Relaxed structures from a DFT study of these cases:
- Mo(CO)6 adsorbed on a full inhibitor layer of 1,2,4-triazole (bound by triazole → C2H3N3*; 2.7 per nm²) on bare W(110)
- the reaction Mo(CO)6 → Mo(CO)5* + CO* at a full inhibitor layer of 1,2,4-triazole (bound by triazole → C2H3N3*; 2.7 per nm²) on bare W(110)
- the reaction [C2H3N3]* + Mo(CO)6 → [C2H3N3]Mo(CO)5* + CO at a full inhibitor layer of 1,2,4-triazole (bound by triazole → C2H3N3*; 2.7 per nm²) on bare W(110)
- Mo(CO)6 adsorbed on a full inhibitor layer of 1,2,4-triazole (bound by triazole → C2H3N3*; 2.7 per nm²), less one molecule per cell, on bare W(110)
- the reaction Mo(CO)6 → Mo(CO)5* + CO* at a full inhibitor layer of 1,2,4-triazole (bound by triazole → C2H3N3*; 2.7 per nm²), less one molecule per cell, on bare W(110)

They can include metastable forms and reference structures, such as a clean host or a free molecule. Learned potentials proposed many of the starting structures, and made any amorphous part.

A slab (C14H12MoN12O6W84), relaxed in r2SCAN+rVV10 with the first 42 atoms held:
129
Lattice="12.9382 0 0 -5.9863 11.47 0 0 0 27.5" pbc="T T F"
W 3.862 0.273 6
W 11.586 0.819 6
W 6.373 1.365 6
W 1.159 1.912 6
W 8.883 2.458 6
W 3.669 3.004 6
W -1.545 3.55 6
W 6.179 4.096 6
W 0.965 4.643 6
W 8.69 5.189 6
W 3.476 5.735 6
W -1.738 6.281 6
W 5.986 6.827 6
W 0.772 7.374 6
W 8.497 7.92 6
W 3.283 8.466 6
W -1.931 9.012 6
W 5.793 9.558 6
W 0.579 10.104 6
W -4.635 10.651 6
W 3.09 11.197 6
W 0 0 8.235
W 7.724 0.546 8.235
W 2.51 1.092 8.235
W 10.235 1.639 8.235
W 5.021 2.185 8.235
W -0.193 2.731 8.235
W 7.531 3.277 8.235
W 2.317 3.823 8.235
W 10.042 4.37 8.235
W 4.828 4.916 8.235
W -0.386 5.462 8.235
W 7.338 6.008 8.235
W 2.124 6.554 8.235
W -3.09 7.101 8.235
W 4.635 7.647 8.235
W -0.579 8.193 8.235
W 7.145 8.739 8.235
W 1.931 9.285 8.235
W -3.283 9.832 8.235
W 4.441 10.378 8.235
W -0.772 10.924 8.235
W 3.649 3.013 10.436
W 3.464 5.729 10.425
W 3.099 11.195 10.448
W 3.854 0.271 10.494
W 11.573 0.837 10.451
W 6.37 1.372 10.5
W 1.168 1.879 10.451
W 8.885 2.463 10.468
W -1.543 3.571 10.471
W 6.165 4.082 10.494
W 0.971 4.622 10.459
W 8.681 5.206 10.47
W -1.744 6.271 10.511
W 5.998 6.824 10.463
W 0.76 7.371 10.496
W 8.518 7.936 10.495
W 3.281 8.463 10.48
W -1.927 8.991 10.469
W 5.79 9.57 10.466
W 0.556 10.108 10.472
W -4.641 10.622 10.489
W 7.736 0.548 12.626
W 2.483 1.099 12.646
W 2.293 3.771 12.642
W 4.815 4.905 12.628
W 7.328 6.053 12.631
W 4.637 7.636 12.632
W 10.192 1.576 12.658
W 4.923 2.168 12.714
W -0.249 2.695 12.663
W 7.559 3.274 12.713
W 9.963 4.318 12.72
W -0.313 5.432 12.742
W 2.142 6.451 12.663
W -0.464 8.134 12.714
W 2.01 9.312 12.672
W -3.157 9.839 12.74
W 4.438 10.44 12.679
W -0.736 10.877 12.681
W -5.976 11.454 12.669
W -3.07 7.083 12.791
W 7.064 8.648 12.764
N 6.444 4.759 13.944
N 10.976 3.016 13.954
N 1.155 8.011 13.986
N -4.238 11.128 13.955
N 6.436 0.156 14.338
N 6.332 2.533 14.339
N 3.426 9.6 14.324
N -2.852 5.654 14.385
N -3.305 8.5 14.396
C 5.642 3.767 14.513
C 5.673 1.316 14.641
C -0.855 3.464 14.672
N -0.564 4.87 14.737
C -1.494 5.894 14.722
C 4.012 8.329 14.684
C 8.274 8.253 14.734
C -5.345 10.655 14.663
C 1.889 7.136 14.788
N 7.334 9.253 14.761
O 2.286 3.68 14.913
N 3.224 7.229 14.983
H 3.135 10.189 15.104
H 0.662 11.024 15.126
H 9.438 5.567 15.164
H -2.662 8.588 15.181
H 4.88 8.403 15.339
H 1.36 6.377 15.359
H -1.289 6.721 15.406
H 8.069 7.407 15.391
H 5.115 3.942 15.455
H -5.686 11.23 15.526
H 5.084 1.311 15.556
H -0.574 2.904 15.563
C 2.257 3.279 15.993
O -2.635 11.153 16.816
C 2.969 0.7 17.173
O -0.695 1.339 17.71
C 0.361 1.772 17.739
Mo 2.279 2.504 17.883
C 4.205 3.175 18.122
O 5.28 3.533 18.27
C 1.533 4.296 18.571
O 1.101 5.289 18.928
C 2.364 1.753 19.794
O 2.427 1.339 20.857

A slab (C14H12MoN12O6W84), relaxed in r2SCAN+rVV10 with the first 42 atoms held:
129
Lattice="12.9382 0 0 -5.9863 11.47 0 0 0 27.5" pbc="T T F"
W 3.862 0.273 6
W 11.586 0.819 6
W 6.373 1.365 6
W 1.159 1.912 6
W 8.883 2.458 6
W 3.669 3.004 6
W -1.545 3.55 6
W 6.179 4.096 6
W 0.965 4.643 6
W 8.69 5.189 6
W 3.476 5.735 6
W -1.738 6.281 6
W 5.986 6.827 6
W 0.772 7.374 6
W 8.497 7.92 6
W 3.283 8.466 6
W -1.931 9.012 6
W 5.793 9.558 6
W 0.579 10.104 6
W -4.635 10.651 6
W 3.09 11.197 6
W 0 0 8.235
W 7.724 0.546 8.235
W 2.51 1.092 8.235
W 10.235 1.639 8.235
W 5.021 2.185 8.235
W -0.193 2.731 8.235
W 7.531 3.277 8.235
W 2.317 3.823 8.235
W 10.042 4.37 8.235
W 4.828 4.916 8.235
W -0.386 5.462 8.235
W 7.338 6.008 8.235
W 2.124 6.554 8.235
W -3.09 7.101 8.235
W 4.635 7.647 8.235
W -0.579 8.193 8.235
W 7.145 8.739 8.235
W 1.931 9.285 8.235
W -3.283 9.832 8.235
W 4.441 10.378 8.235
W -0.772 10.924 8.235
W 3.65 3.011 10.434
W 3.463 5.729 10.425
W 3.1 11.195 10.449
W 3.853 0.271 10.495
W 11.574 0.838 10.455
W 6.37 1.371 10.499
W 1.17 1.88 10.454
W 8.885 2.462 10.469
W -1.544 3.57 10.472
W 6.165 4.082 10.493
W 0.971 4.62 10.458
W 8.681 5.205 10.47
W -1.746 6.27 10.509
W 5.998 6.824 10.461
W 0.759 7.37 10.493
W 8.517 7.936 10.495
W 3.28 8.463 10.479
W -1.929 8.992 10.467
W 5.79 9.571 10.465
W 0.555 10.109 10.47
W -4.641 10.622 10.489
W 7.737 0.547 12.626
W 2.292 3.769 12.645
W 4.819 4.907 12.622
W 7.329 6.05 12.631
W 4.639 7.632 12.629
W 2.482 1.101 12.655
W 10.194 1.574 12.659
W 4.923 2.168 12.712
W -0.246 2.695 12.672
W 7.558 3.272 12.717
W 9.964 4.315 12.723
W -0.316 5.434 12.737
W 2.137 6.456 12.658
W -0.472 8.138 12.705
W 2.01 9.318 12.669
W -3.157 9.839 12.741
W 4.441 10.435 12.681
W -0.738 10.879 12.681
W -5.974 11.452 12.669
W -3.07 7.079 12.791
W 7.063 8.645 12.764
N 6.442 4.754 13.946
N 10.98 3.013 13.958
N 1.141 8.026 13.977
N -4.239 11.123 13.958
N 6.437 0.153 14.337
N 6.325 2.527 14.342
N 3.429 9.577 14.322
N -2.848 5.652 14.387
N -3.304 8.495 14.396
C 5.637 3.763 14.513
C 5.668 1.308 14.64
C -0.853 3.458 14.684
N -0.56 4.865 14.74
C -1.488 5.889 14.721
C 8.274 8.246 14.731
C 4.002 8.296 14.679
C -5.343 10.65 14.669
C 1.856 7.142 14.782
N 7.334 9.249 14.758
O 2.324 3.889 14.861
N 3.188 7.207 14.982
H 3.138 10.16 15.106
H 0.664 11.021 15.125
H 9.445 5.566 15.169
H -2.661 8.564 15.182
H 1.308 6.387 15.341
H -1.282 6.717 15.402
H 8.069 7.402 15.391
H 4.856 8.361 15.354
H 5.07 1.295 15.549
H 5.107 3.939 15.456
H -5.682 11.224 15.532
H -0.574 2.899 15.579
C 2.291 4.021 16.007
C 0.679 5.497 17.912
O -0.194 6.231 17.852
Mo 2.258 4.18 18.036
C 3.601 5.752 17.96
O 4.361 6.6 17.957
O 0.226 1.72 18.128
C 0.947 2.605 18.105
C 3.823 2.862 18.134
O 4.694 2.122 18.168
C 2.223 4.312 20.089
O 2.203 4.376 21.23

A slab (C8H12N12W84), relaxed in r2SCAN+rVV10 with the first 42 atoms held:
116
Lattice="12.9382 0 0 -5.9863 11.47 0 0 0 22.5" pbc="T T F"
W 3.862 0.273 6
W 11.586 0.819 6
W 6.373 1.365 6
W 1.159 1.912 6
W 8.883 2.458 6
W 3.669 3.004 6
W -1.545 3.55 6
W 6.179 4.096 6
W 0.965 4.643 6
W 8.69 5.189 6
W 3.476 5.735 6
W -1.738 6.281 6
W 5.986 6.827 6
W 0.772 7.374 6
W 8.497 7.92 6
W 3.283 8.466 6
W -1.931 9.012 6
W 5.793 9.558 6
W 0.579 10.104 6
W -4.635 10.651 6
W 3.09 11.197 6
W 0 0 8.235
W 7.724 0.546 8.235
W 2.51 1.092 8.235
W 10.235 1.639 8.235
W 5.021 2.185 8.235
W -0.193 2.731 8.235
W 7.531 3.277 8.235
W 2.317 3.823 8.235
W 10.042 4.37 8.235
W 4.828 4.916 8.235
W -0.386 5.462 8.235
W 7.338 6.008 8.235
W 2.124 6.554 8.235
W -3.09 7.101 8.235
W 4.635 7.647 8.235
W -0.579 8.193 8.235
W 7.145 8.739 8.235
W 1.931 9.285 8.235
W -3.283 9.832 8.235
W 4.441 10.378 8.235
W -0.772 10.924 8.235
W 1.165 1.865 10.443
W 3.65 3.013 10.435
W 3.47 5.739 10.421
W 3.855 0.273 10.499
W 11.57 0.836 10.451
W 6.37 1.373 10.506
W 8.887 2.466 10.472
W -1.54 3.566 10.475
W 6.164 4.084 10.5
W 0.974 4.625 10.453
W 8.681 5.205 10.47
W -1.74 6.265 10.521
W 5.998 6.823 10.464
W 0.761 7.369 10.5
W 8.519 7.934 10.492
W 3.279 8.466 10.482
W -1.926 8.989 10.469
W 5.79 9.57 10.464
W 0.556 10.106 10.473
W -4.639 10.62 10.49
W 3.098 11.202 10.45
W 7.738 0.555 12.623
W -0.23 2.688 12.64
W 2.309 3.769 12.568
W 4.806 4.913 12.641
W 7.32 6.055 12.631
W 4.636 7.644 12.633
W 2.472 1.119 12.667
W 10.198 1.593 12.67
W 4.896 2.188 12.744
W 7.556 3.279 12.72
W 9.957 4.33 12.722
W 2.149 6.44 12.676
W -0.463 8.126 12.717
W 2.007 9.314 12.669
W -3.16 9.844 12.739
W 4.433 10.449 12.678
W -0.738 10.871 12.677
W -5.979 11.455 12.667
W -0.293 5.409 12.773
W -3.074 7.089 12.784
W 7.061 8.647 12.761
N 11.005 3.038 13.966
N 6.445 4.755 13.951
N 1.157 8.013 13.988
N -4.243 11.126 13.953
N 6.433 0.153 14.329
N 6.329 2.531 14.349
N 3.414 9.631 14.325
N -2.88 5.672 14.383
N -3.317 8.504 14.392
C 5.647 3.766 14.532
C 5.669 1.31 14.64
C -0.838 3.546 14.649
C -1.53 5.945 14.716
C 8.262 8.257 14.728
C 4.013 8.367 14.681
C -5.35 10.66 14.666
N -0.589 4.94 14.794
C 1.905 7.152 14.794
N 7.323 9.259 14.757
N 3.24 7.259 14.979
H 3.124 10.22 15.104
H 0.67 11.021 15.115
H 9.408 5.592 15.162
H -2.672 8.581 15.176
H 4.887 8.446 15.328
H -0.393 2.944 15.442
H 1.389 6.392 15.375
H -1.339 6.787 15.384
H 8.057 7.412 15.388
H 5.07 1.294 15.549
H 5.115 3.944 15.469
H -5.679 11.236 15.531

A slab (C14H12MoN12O6W84), relaxed in r2SCAN+rVV10 with the first 42 atoms held:
129
Lattice="12.9382 0 0 -5.9863 11.47 0 0 0 27.5" pbc="T T F"
W 3.862 0.273 6
W 11.586 0.819 6
W 6.373 1.365 6
W 1.159 1.912 6
W 8.883 2.458 6
W 3.669 3.004 6
W -1.545 3.55 6
W 6.179 4.096 6
W 0.965 4.643 6
W 8.69 5.189 6
W 3.476 5.735 6
W -1.738 6.281 6
W 5.986 6.827 6
W 0.772 7.374 6
W 8.497 7.92 6
W 3.283 8.466 6
W -1.931 9.012 6
W 5.793 9.558 6
W 0.579 10.104 6
W -4.635 10.651 6
W 3.09 11.197 6
W 0 0 8.235
W 7.724 0.546 8.235
W 2.51 1.092 8.235
W 10.235 1.639 8.235
W 5.021 2.185 8.235
W -0.193 2.731 8.235
W 7.531 3.277 8.235
W 2.317 3.823 8.235
W 10.042 4.37 8.235
W 4.828 4.916 8.235
W -0.386 5.462 8.235
W 7.338 6.008 8.235
W 2.124 6.554 8.235
W -3.09 7.101 8.235
W 4.635 7.647 8.235
W -0.579 8.193 8.235
W 7.145 8.739 8.235
W 1.931 9.285 8.235
W -3.283 9.832 8.235
W 4.441 10.378 8.235
W -0.772 10.924 8.235
W 3.665 3.008 10.412
W 0.961 4.633 10.441
W 3.461 5.726 10.427
W 3.1 11.193 10.449
W 3.85 0.267 10.496
W 11.576 0.84 10.453
W 6.37 1.368 10.498
W 1.173 1.885 10.457
W 8.886 2.462 10.466
W -1.541 3.57 10.478
W 6.169 4.084 10.489
W 8.682 5.206 10.47
W -1.746 6.274 10.513
W 5.996 6.822 10.465
W 0.761 7.374 10.496
W 8.516 7.937 10.498
W 3.282 8.46 10.483
W -1.927 8.994 10.47
W 5.79 9.568 10.467
W 0.555 10.108 10.474
W -4.64 10.625 10.49
W 7.733 0.548 12.626
W 4.812 4.9 12.639
W 7.327 6.048 12.631
W 4.639 7.637 12.64
W 2.477 1.101 12.667
W 10.189 1.572 12.657
W 4.948 2.166 12.683
W -0.248 2.705 12.691
W 7.556 3.27 12.715
W 2.303 3.778 12.655
W 9.961 4.313 12.715
W -0.305 5.438 12.74
W 2.153 6.448 12.682
W -0.463 8.136 12.716
W 2.003 9.313 12.672
W -3.163 9.837 12.739
W 4.437 10.439 12.68
W -0.742 10.888 12.687
W -5.977 11.452 12.656
W -3.069 7.083 12.791
W 7.063 8.643 12.768
N 6.455 4.752 13.948
N 10.948 3.004 13.962
N 1.151 8.017 13.991
N -4.255 11.115 13.958
N 6.438 0.155 14.343
N 6.318 2.528 14.339
N 3.418 9.615 14.323
N -2.86 5.65 14.378
N -3.295 8.496 14.395
C 2.086 3.04 14.479
C 5.648 3.77 14.524
C 5.668 1.31 14.634
C -0.902 3.444 14.702
N -0.584 4.843 14.717
C -1.499 5.881 14.713
C 8.289 8.241 14.738
C 4.012 8.347 14.681
C -5.353 10.625 14.657
C 1.892 7.147 14.795
N 7.342 9.23 14.779
N 3.228 7.24 14.967
H 3.131 10.204 15.104
H 0.646 11.021 15.135
H 9.433 5.562 15.16
H -2.657 8.605 15.181
H 4.872 8.423 15.347
H 1.374 6.384 15.372
H -1.289 6.696 15.409
H 8.087 7.39 15.388
H 5.037 1.299 15.521
H 5.106 3.948 15.454
H -5.749 11.215 15.482
O 2.045 2.707 15.618
H -0.617 2.888 15.595
O -2.565 10.515 16.72
C 2.97 0.066 17
C 0.327 1.112 17.674
Mo 2.24 1.843 17.67
O 12.205 0.686 17.772
C 4.152 2.535 17.858
O 5.228 2.887 18.039
C 1.538 3.614 18.456
O 1.156 4.575 18.941
C 2.416 1.128 19.484
O 2.523 0.7 20.548

A slab (C14H12MoN12O6W84), relaxed in r2SCAN+rVV10 with the first 42 atoms held:
129
Lattice="12.9382 0 0 -5.9863 11.47 0 0 0 27.5" pbc="T T F"
W 3.862 0.273 6
W 11.586 0.819 6
W 6.373 1.365 6
W 1.159 1.912 6
W 8.883 2.458 6
W 3.669 3.004 6
W -1.545 3.55 6
W 6.179 4.096 6
W 0.965 4.643 6
W 8.69 5.189 6
W 3.476 5.735 6
W -1.738 6.281 6
W 5.986 6.827 6
W 0.772 7.374 6
W 8.497 7.92 6
W 3.283 8.466 6
W -1.931 9.012 6
W 5.793 9.558 6
W 0.579 10.104 6
W -4.635 10.651 6
W 3.09 11.197 6
W 0 0 8.235
W 7.724 0.546 8.235
W 2.51 1.092 8.235
W 10.235 1.639 8.235
W 5.021 2.185 8.235
W -0.193 2.731 8.235
W 7.531 3.277 8.235
W 2.317 3.823 8.235
W 10.042 4.37 8.235
W 4.828 4.916 8.235
W -0.386 5.462 8.235
W 7.338 6.008 8.235
W 2.124 6.554 8.235
W -3.09 7.101 8.235
W 4.635 7.647 8.235
W -0.579 8.193 8.235
W 7.145 8.739 8.235
W 1.931 9.285 8.235
W -3.283 9.832 8.235
W 4.441 10.378 8.235
W -0.772 10.924 8.235
W 3.665 3.008 10.412
W 0.961 4.633 10.441
W 3.461 5.726 10.427
W 3.1 11.193 10.449
W 3.851 0.268 10.496
W 11.576 0.84 10.453
W 6.37 1.368 10.498
W 1.173 1.885 10.456
W 8.886 2.462 10.466
W -1.541 3.57 10.478
W 6.169 4.084 10.489
W 8.682 5.206 10.47
W -1.746 6.274 10.513
W 5.996 6.822 10.465
W 0.761 7.374 10.496
W 8.516 7.937 10.498
W 3.282 8.461 10.483
W -1.927 8.994 10.471
W 5.79 9.568 10.467
W 0.555 10.108 10.474
W -4.64 10.625 10.49
W 7.733 0.548 12.626
W 4.812 4.9 12.639
W 7.326 6.048 12.631
W 4.638 7.638 12.64
W 2.477 1.101 12.666
W 10.189 1.573 12.657
W 4.948 2.166 12.683
W -0.249 2.705 12.689
W 7.556 3.27 12.715
W 2.303 3.778 12.655
W 9.961 4.313 12.715
W -0.305 5.438 12.74
W 2.152 6.448 12.681
W -0.463 8.136 12.716
W 2.003 9.313 12.672
W -3.164 9.837 12.739
W 4.437 10.439 12.68
W -0.742 10.888 12.687
W -5.976 11.451 12.658
W -3.069 7.083 12.792
W 7.063 8.642 12.767
N 6.455 4.752 13.949
N 10.949 3.005 13.963
N 1.152 8.017 13.991
N -4.255 11.116 13.958
N 6.438 0.155 14.343
N 6.318 2.528 14.339
N 3.418 9.617 14.324
N -2.861 5.65 14.379
N -3.296 8.497 14.395
C 2.086 3.031 14.475
C 5.648 3.769 14.524
C 5.668 1.309 14.634
C -0.901 3.446 14.701
N -0.584 4.844 14.719
C -1.5 5.881 14.714
C 8.287 8.242 14.738
C 4.012 8.35 14.682
C -5.353 10.628 14.658
C 1.894 7.148 14.795
N 7.341 9.232 14.776
N 3.23 7.242 14.969
H 3.131 10.207 15.104
H 0.647 11.02 15.135
H 9.433 5.563 15.161
H -2.659 8.606 15.181
H 4.874 8.426 15.346
H 1.377 6.384 15.372
H -1.291 6.698 15.408
H 8.084 7.392 15.39
H 5.036 1.298 15.52
H 5.106 3.947 15.454
H -5.743 11.217 15.488
O 2.045 2.691 15.612
H -0.611 2.888 15.591
O -2.59 10.509 16.74
C 2.953 0.064 17.017
C 0.316 1.129 17.685
Mo 2.233 1.852 17.672
O 12.194 0.706 17.787
C 4.148 2.534 17.858
O 5.228 2.877 18.038
C 1.54 3.641 18.423
O 1.164 4.617 18.882
C 2.397 1.163 19.499
O 2.5 0.751 20.569

A slab (C14H12MoN12O6W84), relaxed in r2SCAN+rVV10 with the first 42 atoms held:
129
Lattice="12.9382 0 0 -5.9863 11.47 0 0 0 27.5" pbc="T T F"
W 3.862 0.273 6
W 11.586 0.819 6
W 6.373 1.365 6
W 1.159 1.912 6
W 8.883 2.458 6
W 3.669 3.004 6
W -1.545 3.55 6
W 6.179 4.096 6
W 0.965 4.643 6
W 8.69 5.189 6
W 3.476 5.735 6
W -1.738 6.281 6
W 5.986 6.827 6
W 0.772 7.374 6
W 8.497 7.92 6
W 3.283 8.466 6
W -1.931 9.012 6
W 5.793 9.558 6
W 0.579 10.104 6
W -4.635 10.651 6
W 3.09 11.197 6
W 0 0 8.235
W 7.724 0.546 8.235
W 2.51 1.092 8.235
W 10.235 1.639 8.235
W 5.021 2.185 8.235
W -0.193 2.731 8.235
W 7.531 3.277 8.235
W 2.317 3.823 8.235
W 10.042 4.37 8.235
W 4.828 4.916 8.235
W -0.386 5.462 8.235
W 7.338 6.008 8.235
W 2.124 6.554 8.235
W -3.09 7.101 8.235
W 4.635 7.647 8.235
W -0.579 8.193 8.235
W 7.145 8.739 8.235
W 1.931 9.285 8.235
W -3.283 9.832 8.235
W 4.441 10.378 8.235
W -0.772 10.924 8.235
W 3.648 3.007 10.437
W 3.469 5.738 10.425
W 3.091 11.194 10.439
W 3.844 0.275 10.499
W 11.575 0.837 10.457
W 6.365 1.377 10.502
W 1.153 1.867 10.486
W 8.885 2.468 10.463
W -1.549 3.562 10.458
W 6.171 4.087 10.496
W 0.971 4.618 10.461
W 8.69 5.213 10.483
W -1.735 6.27 10.491
W 6.003 6.815 10.467
W 0.77 7.376 10.485
W 8.515 7.933 10.492
W 3.282 8.465 10.476
W -1.928 8.995 10.461
W 5.791 9.56 10.461
W 0.554 10.118 10.466
W -4.637 10.63 10.502
W 7.741 0.557 12.623
W 10.191 1.56 12.624
W 2.319 3.834 12.568
W 4.826 4.913 12.642
W 4.634 7.63 12.631
W 4.925 2.187 12.693
W 7.571 3.278 12.711
W 10.012 4.321 12.732
W -0.338 5.452 12.66
W 7.355 6.038 12.653
W 2.129 6.47 12.697
W -0.478 8.169 12.689
W 2.005 9.325 12.652
W -3.158 9.816 12.739
W 4.433 10.425 12.677
W -0.755 10.891 12.679
W 6.931 11.397 12.667
W 2.456 1.099 12.784
W -0.173 2.673 12.752
W -2.998 7.077 12.793
W 7.054 8.62 12.761
N -4.289 11.025 13.945
N 10.944 2.937 13.974
N 6.455 4.734 13.957
N 1.112 8.033 13.98
C 1.21 2.441 14.141
N 6.447 0.134 14.328
N 6.327 2.508 14.325
N 3.408 9.623 14.323
N -2.648 5.621 14.366
N -3.287 8.466 14.395
C 5.653 3.744 14.527
C 5.672 1.286 14.612
C 8.3 8.149 14.711
C 3.99 8.346 14.668
C -5.363 10.542 14.675
C -1.246 5.426 14.756
C 1.853 7.187 14.805
N 7.336 9.14 14.752
O 2.118 2.163 14.93
N 3.185 7.261 14.977
H 3.122 10.205 15.109
H 0.655 10.999 15.119
C -1.511 3.15 15.233
H 9.647 5.553 15.16
H -2.653 8.53 15.186
H -0.862 6.314 15.269
H 4.856 8.409 15.329
H 1.329 6.449 15.407
H 8.129 7.314 15.39
H 5.031 1.277 15.492
H 5.097 3.909 15.451
H -5.713 11.117 15.534
N -1.106 4.307 15.665
H 11.511 2.284 15.887
O 2.964 4.529 16.67
C 1.849 4.549 16.94
C -0.19 6.56 17.608
O -0.237 7.71 17.611
Mo -0.061 4.528 17.676
C 0.165 2.502 17.827
O 0.335 1.372 17.939
C -1.892 4.421 18.589
O 10.045 4.357 19.141
C 0.772 4.713 19.465
O 1.259 4.826 20.502

A slab (C13H12MoN12O5W84), relaxed in r2SCAN+rVV10 with the first 42 atoms held:
127
Lattice="12.9382 0 0 -5.9863 11.47 0 0 0 27.5" pbc="T T F"
W 3.862 0.273 6
W 11.586 0.819 6
W 6.373 1.365 6
W 1.159 1.912 6
W 8.883 2.458 6
W 3.669 3.004 6
W -1.545 3.55 6
W 6.179 4.096 6
W 0.965 4.643 6
W 8.69 5.189 6
W 3.476 5.735 6
W -1.738 6.281 6
W 5.986 6.827 6
W 0.772 7.374 6
W 8.497 7.92 6
W 3.283 8.466 6
W -1.931 9.012 6
W 5.793 9.558 6
W 0.579 10.104 6
W -4.635 10.651 6
W 3.09 11.197 6
W 0 0 8.235
W 7.724 0.546 8.235
W 2.51 1.092 8.235
W 10.235 1.639 8.235
W 5.021 2.185 8.235
W -0.193 2.731 8.235
W 7.531 3.277 8.235
W 2.317 3.823 8.235
W 10.042 4.37 8.235
W 4.828 4.916 8.235
W -0.386 5.462 8.235
W 7.338 6.008 8.235
W 2.124 6.554 8.235
W -3.09 7.101 8.235
W 4.635 7.647 8.235
W -0.579 8.193 8.235
W 7.145 8.739 8.235
W 1.931 9.285 8.235
W -3.283 9.832 8.235
W 4.441 10.378 8.235
W -0.772 10.924 8.235
W 11.575 0.821 10.444
W 3.644 3.015 10.449
W 3.466 5.73 10.431
W 3.096 11.191 10.436
W 3.842 0.278 10.498
W 6.368 1.376 10.497
W 1.157 1.894 10.478
W 8.885 2.467 10.462
W -1.537 3.556 10.479
W 6.168 4.086 10.498
W 0.98 4.63 10.462
W 8.694 5.21 10.489
W -1.741 6.27 10.49
W 6.006 6.819 10.463
W 0.766 7.375 10.48
W 8.516 7.937 10.497
W 3.283 8.462 10.475
W -1.933 8.995 10.465
W 5.789 9.56 10.465
W 0.554 10.117 10.463
W -4.643 10.625 10.497
W 7.741 0.552 12.619
W 10.189 1.557 12.607
W -0.22 2.722 12.648
W 4.829 4.914 12.623
W 4.638 7.63 12.63
W 2.467 1.105 12.687
W 4.919 2.17 12.71
W 7.568 3.274 12.713
W 2.264 3.762 12.67
W 9.998 4.34 12.744
W -0.351 5.454 12.668
W 7.356 6.049 12.651
W 2.118 6.464 12.661
W -0.48 8.158 12.675
W 2.016 9.329 12.655
W -3.151 9.835 12.744
W 4.438 10.429 12.681
W -0.738 10.891 12.677
W 6.954 11.433 12.663
W -3.001 7.079 12.824
W 7.065 8.637 12.766
N 10.955 2.926 13.943
N 6.452 4.746 13.945
N 1.121 8.034 13.961
N -4.252 11.107 13.964
N 6.445 0.151 14.333
N 6.328 2.522 14.334
N 3.422 9.598 14.327
N -2.611 5.599 14.406
N -3.264 8.496 14.413
C 5.648 3.76 14.517
C 5.677 1.305 14.64
C 8.324 8.199 14.733
C 3.995 8.317 14.673
N 7.364 9.189 14.747
C -5.342 10.596 14.665
C -1.205 5.397 14.793
C 1.85 7.168 14.772
N 3.181 7.229 14.965
O 2.418 3.91 15.069
H 3.133 10.177 15.115
H 0.662 11.01 15.118
C -1.413 3.078 15.163
H 9.681 5.523 15.196
H -2.624 8.555 15.2
H -0.833 6.266 15.348
H 4.852 8.374 15.346
H 5.104 3.934 15.448
H 1.316 6.427 15.358
H 8.139 7.364 15.408
H 5.074 1.293 15.546
H -5.706 11.155 15.527
N -1.011 4.232 15.636
H 11.669 2.187 15.77
C 1.763 4.107 16.01
Mo 0.374 4.244 17.445
C 0.495 2.218 17.578
C 0.394 6.285 17.631
O 0.634 1.087 17.73
O 0.447 7.411 17.844
C -1.324 4.175 18.618
C 1.652 4.267 18.972
O 10.647 4.099 19.222
O 2.406 4.288 19.84
